Relaxed structures: amorphous Ge11Sb11Se66Te12

A learned potential made each cell by melting and quenching, and DFT then relaxed it at 0 K.

A cell of the glass, with its volume free (Ge11Sb10Se65Te12), relaxed in r2SCAN+rVV10:
98
Lattice="14.6346 0 0 0 14.6346 0 0 0 14.6346" pbc="T T T"
Se 11.372 13.724 0.133
Se 8.258 8.204 0.43
Se 12.064 8.862 0.585
Se 8.08 12.053 0.636
Se 0.928 0.342 0.711
Ge 7.456 1.792 0.923
Se 11.008 3.02 0.918
Se 7.669 4.182 0.889
Se 5.137 1.316 1.489
Se 4.271 3.518 1.511
Se 0.961 6.339 1.529
Te 12.635 12.048 1.632
Ge 9.571 13.532 1.76
Te 13.275 3.055 2.133
Se 6.277 12.154 2.111
Sb 1.387 8.749 2.344
Se 6.078 4.548 2.581
Te 0.161 13.895 2.741
Se 8.632 0.829 2.768
Sb 8.55 7.245 2.821
Ge 12.022 8.28 2.878
Se 12.289 5.93 3.081
Se 12.719 0.892 3.341
Se 10.765 12.589 3.55
Se 13.835 9.689 3.646
Te 6.18 8.503 3.749
Se 2.807 1.215 4.048
Se 10.076 9.028 3.992
Se 6.93 10.919 3.993
Se 1.084 4.394 4.128
Se 2.451 11.816 4.448
Sb 5.471 1.804 5.096
Te 1.607 8.116 5.106
Sb 13.758 5.824 5.268
Ge 3.207 13.89 5.311
Se 3.506 6.422 5.507
Se 5.541 13.885 5.518
Se 8.003 5.188 5.587
Se 13.367 12.849 5.658
Sb 13.553 0.963 6.123
Te 1.629 2.917 6.174
Te 10.038 2.915 6.314
Se 12.74 3.732 6.43
Se 7.869 1.39 6.587
Sb 0.89 11.815 6.597
Se 5.299 9.466 6.743
Se 11.133 0.602 6.93
Se 4.516 2.621 7.44
Se 4.513 7.343 7.416
Se 2.067 14.012 7.385
Se 12.509 10.056 7.502
Te 7.796 6.224 7.787
Se 0.544 4.466 8.097
Se 8.766 10.233 8.092
Ge 6.655 2.253 8.445
Se 13.316 8.038 8.47
Se 4.114 10.692 8.472
Se 0.994 8.307 8.583
Se 10.147 6.482 8.81
Se 14.144 1.759 9.03
Se 5.667 12.332 9.048
Ge 10.866 10.515 9.196
Se 7.329 4.284 9.532
Se 2.267 4.34 9.775
Se 7.579 0.591 9.928
Sb 10.59 4.116 9.928
Ge 7.482 11.011 9.932
Se 14.022 14.15 9.853
Se 10.786 12.758 10.085
Ge 1.475 2.175 10.375
Se 3.074 0.425 10.461
Se 12.996 5.183 10.484
Se 1.342 11.532 10.634
Ge 1.313 9.167 10.79
Se 10.916 8.978 11.006
Se 3.369 8.027 11.24
Se 6.843 9.112 11.2
Se 8.896 12.297 11.416
Se 11.544 1.567 11.734
Ge 6.772 0.921 12.139
Sb 4.637 10.131 12.092
Se 12.626 10.102 12.163
Se 9.526 4.493 12.318
Se 14.29 8.442 12.322
Sb 13.709 0.072 12.401
Se 5.405 2.818 12.412
Se 0.582 2.214 12.597
Se 5.467 13.726 12.87
Sb 3.611 0.95 12.966
Te 13.127 5.354 13.015
Te 1.537 12.621 13.062
Ge 11.441 3.379 13.242
Se 8.631 1.042 13.637
Te 2.236 6.683 13.917
Te 10.449 7.118 14.196
Se 0.061 11.175 14.498
Se 4.653 7.059 14.561
Se 4.789 9.408 14.618

A cell of the glass, with its volume free (Ge11Sb12Se67Te12), relaxed in r2SCAN+rVV10:
102
Lattice="14.5425 0 0 0 14.5425 0 0 0 14.5425" pbc="T T T"
Se 9.39 8.247 0.004
Ge 8.271 2.902 0.055
Se 5.2 12.321 0.096
Se 6.346 1.458 0.151
Se 3.212 7.409 0.473
Se 1.493 10.95 0.49
Se 10.588 0.245 0.637
Te 1.321 4.196 0.605
Sb 10.051 10.718 0.708
Te 5.476 8.512 0.831
Se 2.123 0.107 0.89
Se 8.649 13.642 1.251
Se 10.701 7.066 1.654
Se 4.998 4.687 1.765
Se 13.732 1.403 2.101
Se 8.768 3.628 2.239
Sb 4.599 10.9 2.28
Te 0.312 5.95 2.62
Se 12.012 8.645 2.725
Se 13.096 12.188 2.746
Sb 6.406 2.799 3.096
Te 12.111 3.041 3.1
Se 7.574 7.419 3.152
Se 7.04 11.18 3.192
Se 8.232 0.191 3.379
Se 4.191 13.803 3.496
Se 3.001 2.928 3.662
Se 0.052 10.633 3.798
Te 2.916 5.665 3.946
Sb 14.312 14.183 3.945
Ge 6.415 13.32 4.048
Se 2.481 8.522 4.283
Se 13.823 4.417 4.468
Te 10.56 9.689 4.674
Se 10.758 5.681 4.809
Ge 9.175 7.427 4.901
Sb 5.876 6.935 5.052
Se 4.478 9.403 5.179
Se 6.825 4.183 5.321
Se 12.07 14.186 5.257
Se 1.624 2.008 5.38
Se 0.15 11.229 6.022
Te 3.064 12.751 6.085
Se 13.69 7.523 6.22
Se 9.428 2.061 6.301
Se 1.926 5.393 6.305
Se 6.612 13.717 6.395
Te 9.006 12.908 6.589
Se 3.02 0.714 6.749
Se 7.756 7.409 6.812
Ge 11.618 1.304 6.889
Se 12.722 3.428 7.035
Sb 1.634 7.928 7.026
Sb 4.668 3.363 7.107
Sb 10.227 4.433 7.079
Se 8.364 10.531 7.142
Te 12.822 9.638 7.337
Se 5.074 5.753 8.216
Se 6.584 2.172 8.639
Se 2.288 12.583 8.681
Se 4.869 8.797 8.872
Se 0.593 14.161 8.928
Se 13.014 12.955 9.046
Se 11.726 0.355 9.136
Se 2.821 3.007 9.202
Se 1.073 6.35 9.174
Se 0.049 9.911 9.214
Se 11.359 6.796 9.336
Se 5.141 11.105 9.272
Te 7.528 4.559 9.608
Ge 3.113 5.299 9.593
Sb 7.784 10.709 9.764
Se 8.251 13.344 10.002
Se 9.738 3.16 10.138
Se 10.748 10.755 10.058
Se 13.35 3.648 10.339
Te 4.992 1.088 10.431
Se 8.073 7.415 10.464
Ge 11.319 4.842 10.7
Ge 4.622 8.173 11.195
Sb 10.516 8.047 11.566
Se 6.881 14.364 11.642
Te 13.452 9.654 11.656
Se 3.753 6.006 11.777
Se 3.305 10.016 11.924
Sb 10.58 12.499 11.973
Se 2.336 13.38 12.042
Se 6.727 8.155 12.357
Se 1.767 2.731 12.525
Ge 13.907 2.999 12.505
Se 10.877 5.671 12.836
Se 13.393 0.698 12.962
Se 0.141 7.864 13.006
Ge 1.198 0.514 13.276
Se 7.446 4.702 13.322
Se 8.519 11.522 13.274
Se 9.999 1.76 13.428
Ge 2.092 9.061 13.697
Se 12.182 11.241 13.839
Sb 5.14 3.649 13.899
Se 13.529 4.697 14.102
Ge 2.948 12.705 14.259

A cell of the glass, with its volume free (Ge11Sb10Se65Te12), relaxed in r2SCAN+rVV10:
98
Lattice="14.5244 0 0 0 14.5244 0 0 0 14.5244" pbc="T T T"
Sb 14.155 3.744 0.12
Se 13.361 10.207 0.432
Ge 6.917 5.956 0.933
Se 2.047 4.291 1.134
Se 4.62 0.998 1.29
Se 10.758 12.982 1.445
Se 13.246 5.774 1.454
Ge 2.537 14.343 1.575
Se 13.211 1.8 1.726
Se 2.277 11.965 1.74
Se 6.422 14.126 1.703
Te 13.207 12.301 1.845
Se 9.476 3.762 2.074
Se 9.029 6.063 2.052
Se 5.046 5.814 2.363
Ge 0.836 5.814 2.529
Se 1.493 8.107 2.568
Sb 4.984 8.386 2.919
Se 11.982 8.204 3.271
Se 1.322 0.477 3.539
Se 12.116 2.736 3.559
Se 10.292 9.788 3.876
Se 5.092 11.486 3.87
Se 6.185 2.675 4.111
Ge 8.512 2.933 4.115
Sb 6.728 0.03 4.293
Se 9.257 0.706 4.256
Se 8.524 11.966 4.404
Se 2.937 8.04 4.53
Te 3.083 3.864 4.711
Se 0.702 4.789 4.684
Se 6.945 8.271 4.726
Se 12.106 13.444 4.733
Se 13.895 9.875 4.826
Se 12.195 6.486 5.035
Ge 11.851 11.096 5.116
Se 3.075 11.75 5.165
Ge 6.819 10.656 5.261
Te 3.022 14.333 5.327
Se 13.195 1.809 5.513
Se 9.462 3.677 6.201
Se 0.365 11.599 6.155
Se 8.79 5.916 6.407
Se 10.825 7.103 6.779
Te 4.859 7.573 6.916
Te 4.198 4.81 7.022
Te 12.614 3.747 7.08
Te 0.503 7.333 7.142
Ge 11.897 13.563 7.111
Se 11.289 11.292 7.421
Se 6.37 10.779 7.605
Sb 8.15 14.008 7.756
Se 6.847 1.77 7.93
Se 14.01 14.222 8.097
Se 10.468 0.56 8.204
Se 0.36 3.431 8.249
Ge 0.352 10.691 8.345
Sb 7.964 8.844 8.56
Se 13.59 8.727 8.691
Se 4.102 13.68 8.666
Te 2.727 7.68 8.883
Se 2.578 10.237 9.162
Se 3.976 1.415 9.314
Se 6.275 4.563 9.516
Se 14.18 12.529 9.711
Se 9.936 9.903 9.868
Se 9.552 3.24 10.104
Se 12.612 5.574 10.097
Se 7.94 13.611 10.347
Ge 13.948 3.635 10.407
Sb 7.151 2.202 10.475
Se 1.955 1.39 10.586
Se 6.443 8.58 10.574
Sb 5.561 12.536 10.567
Se 12.878 1.656 11.209
Se 8.911 6.416 11.214
Te 5.047 5.746 11.391
Se 1.439 4.157 11.624
Ge 10.759 2.502 11.981
Ge 11.123 6.071 11.952
Sb 9.133 8.855 12.129
Se 0.606 6.397 12.246
Se 11.438 12.141 12.202
Sb 2.441 13.786 12.246
Se 3.599 8.695 12.284
Se 5.001 14.163 12.522
Te 13.808 11.313 12.685
Se 11.645 8.083 12.956
Se 9.588 0.884 13.218
Se 4.944 3.98 13.258
Se 11.143 4.285 13.537
Te 2.564 6.805 13.786
Sb 11.782 14.108 13.903
Se 2.484 11.305 14.028
Se 1.374 0.644 14.183
Se 7.082 3.875 14.208
Te 4.829 9.828 14.182
Se 6.98 8.022 14.325

A cell of the glass, with its volume free (Ge11Sb12Se67Te12), relaxed in r2SCAN+rVV10:
102
Lattice="14.7449 0 0 0 14.7449 0 0 0 14.7449" pbc="T T T"
Se 13.247 2.887 0.192
Se 11.256 5.94 0.453
Ge 7.203 7.761 0.495
Sb 1.216 5.134 0.728
Te 10.837 13.787 0.65
Se 3.021 7.013 0.764
Se 5.589 9.434 0.842
Sb 0.251 11.057 0.786
Se 4.782 5.426 1.033
Se 2.037 1.558 1.108
Sb 9.007 4.899 1.344
Se 12.549 9.366 1.292
Ge 2.542 14.049 1.669
Se 10.16 1.017 2.145
Se 4.822 13.747 2.245
Se 12.954 13.282 2.344
Se 14.343 6.342 2.369
Se 8.081 7.067 2.555
Se 6.398 3.12 2.739
Se 2.922 10.234 3.218
Sb 5.1 8.825 3.333
Te 14.016 1.962 3.454
Se 10.229 4.001 3.452
Se 1.476 13.43 3.693
Se 5.074 4.602 4.039
Se 10.871 8.61 4.239
Se 6.588 10.799 4.205
Te 8.891 0.29 4.336
Ge 8.282 2.836 4.252
Sb 3.88 12.399 4.277
Ge 0.408 5.538 4.43
Se 11.891 12.696 4.354
Se 1.124 3.288 4.628
Se 12.194 1.943 5.201
Se 14.482 9.488 5.309
Se 2.34 6.593 5.359
Ge 12.637 8.044 5.696
Te 4.5 3.018 5.93
Se 13.257 5.749 5.861
Sb 13.155 14.4 5.938
Se 8.184 4.369 6.037
Ge 9.786 9.083 6.317
Se 7.708 7.982 6.57
Se 1.733 0.579 6.701
Ge 1.183 8.185 6.691
Sb 6.779 10.395 6.847
Se 9.224 11.334 6.78
Se 2.91 9.716 7.311
Se 7.605 0.328 7.434
Se 2.228 13.174 7.514
Se 5.285 14.665 7.673
Te 6.318 4.008 7.771
Se 11.539 8.372 7.78
Se 11.394 13.813 7.837
Se 4.526 8.099 7.89
Te 0.006 12.048 8.179
Se 10.562 2.501 8.321
Te 10.672 5.039 8.376
Se 13.483 2.127 8.64
Se 14.739 7.213 8.559
Se 1.242 4.187 8.913
Se 3.462 4.951 9.01
Te 1.256 1.577 9.129
Se 4.573 1.275 9.476
Ge 12.64 0.095 9.578
Sb 8.727 14.063 9.653
Se 8.861 5.237 10.045
Se 6.626 12.691 10.009
Ge 4.908 8.913 10.157
Se 7.266 9.078 10.217
Se 11.425 10.428 10.168
Se 14.409 13.394 10.302
Se 1.379 7.821 10.359
Se 3.741 10.984 10.383
Se 7.795 1.521 10.906
Sb 10.295 2.83 11.13
Se 3.537 0.074 11.277
Se 12.305 4.738 11.322
Te 4.506 5.281 11.334
Se 12.596 8.873 11.522
Sb 0.257 9.964 11.499
Se 11.58 0.521 11.622
Se 10.258 11.883 11.606
Sb 7.392 11.102 11.934
Se 4.031 7.685 12.034
Se 0.889 2.507 12.233
Se 4.638 11.037 12.563
Ge 13.844 3.956 12.907
Te 10.121 6.566 13.009
Te 5.101 14.277 13.198
Ge 8.03 1.178 13.303
Se 14.726 6.094 13.429
Se 13.433 12.177 13.74
Se 9.806 2.642 13.817
Se 8.833 8.702 13.796
Se 1.116 9.218 13.835
Se 8.404 13.685 13.938
Se 5.877 1.846 14.073
Se 6.388 5.772 14.094
Sb 0.111 0.929 14.195
Te 11.42 10.67 14.33
Se 2.001 12.801 14.472

A cell of the glass, with its volume free (Ge11Sb10Se65Te12), relaxed in r2SCAN+rVV10:
98
Lattice="14.4007 0 0 0 14.4007 0 0 0 14.4007" pbc="T T T"
Se 6.237 8.586 0.095
Se 0.351 8.466 0.333
Se 10.639 9.221 0.376
Ge 0.499 10.893 0.471
Se 10.579 0.321 0.603
Ge 2.026 1.867 0.588
Ge 5.426 2.787 0.563
Sb 3.644 8.747 0.631
Se 1.026 4.05 0.762
Se 7.094 1.182 0.959
Ge 11.491 2.432 1.188
Ge 6.123 6.4 1.173
Se 2.435 11.999 1.405
Se 13.099 11.79 1.737
Se 3.851 6.358 1.823
Se 9.955 4.038 2.02
Te 9.433 11.626 2.016
Se 3.087 1.155 2.632
Se 13.397 2.205 2.62
Se 4.269 3.217 2.66
Sb 7.265 9.664 2.681
Se 7.762 6.522 2.836
Se 6.268 12.146 2.882
Se 12.766 6.743 3.05
Se 1.392 8.446 3.503
Te 7.019 1.924 3.564
Te 0.017 12.885 3.615
Ge 11.346 4.982 3.704
Se 9.224 0.584 4.024
Sb 0.618 6.004 4.105
Se 4.99 8.821 4.311
Se 4.327 11.924 4.253
Te 9.611 10.317 4.458
Se 12.57 3.149 4.66
Te 5.857 6.484 5.009
Se 9.732 5.769 5.298
Se 13.944 11.219 5.455
Te 1.566 9.691 5.727
Se 3.123 3.215 5.815
Sb 8.516 12.789 6.001
Se 6.835 3.472 6.146
Se 11.144 12.878 6.167
Sb 0.968 1.677 6.274
Sb 9.677 2.064 6.258
Se 3.545 6.779 6.437
Se 5.325 12.06 6.354
Te 6.49 9.696 6.566
Se 0.132 6.336 6.695
Se 12.872 7.987 6.719
Sb 5.546 1.367 6.822
Ge 11.181 6.365 7.087
Se 2.299 14.006 7.132
Se 11.619 0.505 7.283
Se 3.285 4.794 7.602
Se 8.064 0.522 7.769
Se 12.364 4.422 7.816
Se 8.226 11.034 8.071
Se 0.707 2.517 8.711
Se 10.467 3.312 8.846
Se 6.684 5.036 8.834
Se 1.213 10.567 8.829
Se 9.884 7.24 8.852
Se 4.485 9.298 8.93
Te 11.711 11.088 9.032
Ge 2.49 0.944 9.109
Se 13.921 12.29 9.181
Se 4.633 1.922 9.287
Ge 8.991 5.135 9.477
Te 3.419 11.424 9.912
Se 6.437 12.849 10.323
Te 6.578 8.707 10.384
Se 0.142 7.833 10.499
Sb 9 13.302 10.635
Se 5.912 6.292 10.74
Se 11.5 9.625 11.131
Se 1.917 14.182 11.082
Se 12.305 14.181 11.438
Te 13.802 5.65 11.541
Se 1.648 4.465 11.594
Se 8.784 1.351 11.659
Se 9.227 4.759 11.783
Sb 14.354 1.365 11.945
Se 5.403 14.147 12.024
Se 3.322 8.272 12.458
Ge 1.033 8.872 12.455
Se 0.499 11.226 12.522
Te 8.834 7.111 12.62
Ge 10.85 1.122 12.77
Se 8.794 11.88 12.827
Sb 11.282 11.236 13.156
Se 12.01 3.149 13.339
Se 3.8 1.99 13.402
Se 11.249 7.303 13.435
Se 2.433 5.25 13.722
Se 3.769 11.497 13.833
Se 6.559 4.658 14.012
Se 5.573 13.02 14.082
Se 0.349 0.325 14.332

A cell of the glass, with its volume free (Ge11Sb12Se67Te12), relaxed in r2SCAN+rVV10:
102
Lattice="14.6844 0 0 0 14.6844 0 0 0 14.6844" pbc="T T T"
Se 12.713 0.43 0.039
Ge 10.865 13.623 0.109
Se 9.263 0.733 0.226
Te 6.116 8.737 0.154
Ge 0.01 13.852 0.302
Se 0.381 5.532 0.755
Se 6.816 12.31 1.333
Se 8.906 8.929 1.54
Se 11.244 4.735 1.577
Sb 4.419 0.064 1.652
Se 2.856 2.198 1.864
Se 12.432 8.363 1.907
Se 10.797 12.175 1.935
Te 2.096 8.586 1.968
Ge 13.147 6.09 2.058
Se 5.667 6.422 2.245
Se 6.464 1.497 2.397
Se 7.669 5.285 2.516
Se 0.935 13.562 2.483
Se 13.978 2.422 2.825
Sb 8.656 13.474 2.756
Sb 6.938 10.184 2.972
Se 3.103 10.798 2.953
Ge 1.241 1.127 3.184
Sb 9.315 7.149 3.372
Se 13.776 9.448 3.499
Se 10.447 2.355 3.855
Se 2.51 6.933 3.877
Se 13.717 5.549 4.285
Ge 12.604 1.57 4.577
Se 8.313 11.675 4.623
Se 5.77 1.306 4.671
Se 4.408 10.072 4.728
Se 12.857 13.904 4.745
Sb 5.153 7.18 4.815
Se 7.659 8.109 5.148
Se 5.588 4.614 5.375
Se 1.927 1.05 5.495
Sb 13.942 7.823 5.518
Se 2.943 13.599 5.506
Se 7.638 0.441 5.792
Te 9.13 2.498 6.011
Se 10.95 10.104 6.169
Se 14.486 11.156 6.272
Se 1.864 4.917 6.396
Se 11.484 7.819 6.415
Se 13.241 2.67 6.562
Te 11.091 13.679 6.624
Ge 4.003 4.134 7.03
Sb 2.418 8.902 6.955
Se 4.755 7.863 7.329
Sb 1.493 12.743 7.508
Se 4.22 1.834 7.685
Te 8.058 11.461 7.813
Sb 12.415 11.382 7.915
Sb 13.612 0.61 8.112
Se 11.087 4.461 8.3
Se 3.12 10.964 8.383
Se 8.629 7.697 8.551
Sb 1.568 5.34 9.038
Se 6.045 12.35 9.071
Se 4.308 5.113 9.217
Se 1.322 7.887 9.151
Se 0.855 1.954 9.387
Se 9.177 0.137 9.526
Se 13.09 5.04 9.509
Te 9.054 5.338 9.503
Te 6.707 0.086 9.729
Se 12.3 8.577 9.768
Se 9.628 11.315 9.852
Ge 9.937 8.952 10.066
Se 12.077 1.229 10.153
Te 4.1 2.5 10.237
Se 3.628 14.343 10.434
Ge 13.697 2.897 10.51
Se 0.317 12.311 10.722
Se 6.349 9.562 11.096
Se 5.041 7.737 11.466
Se 12.743 12.19 11.488
Ge 12.812 9.777 11.764
Se 8.422 3.006 12.065
Te 6.627 5.634 12.057
Se 2.135 5.805 12.146
Se 9.492 8.154 12.276
Te 8.73 0.214 12.353
Se 0.304 9.009 12.442
Se 10.695 3.518 12.482
Ge 1.049 11.266 12.736
Ge 3.3 13.95 12.743
Se 14.026 3.21 12.838
Se 10.061 12.533 12.858
Se 3.102 3.807 13.004
Sb 14.234 5.779 12.981
Se 3.346 11.58 13.16
Se 1.219 0.297 13.279
Se 6.59 10.682 13.267
Se 11.16 9.324 13.469
Se 5.087 0.381 13.828
Te 10.755 5.635 13.879
Te 5.214 4.673 14.176
Se 3.49 8.141 14.559
Se 14.381 11.53 14.677
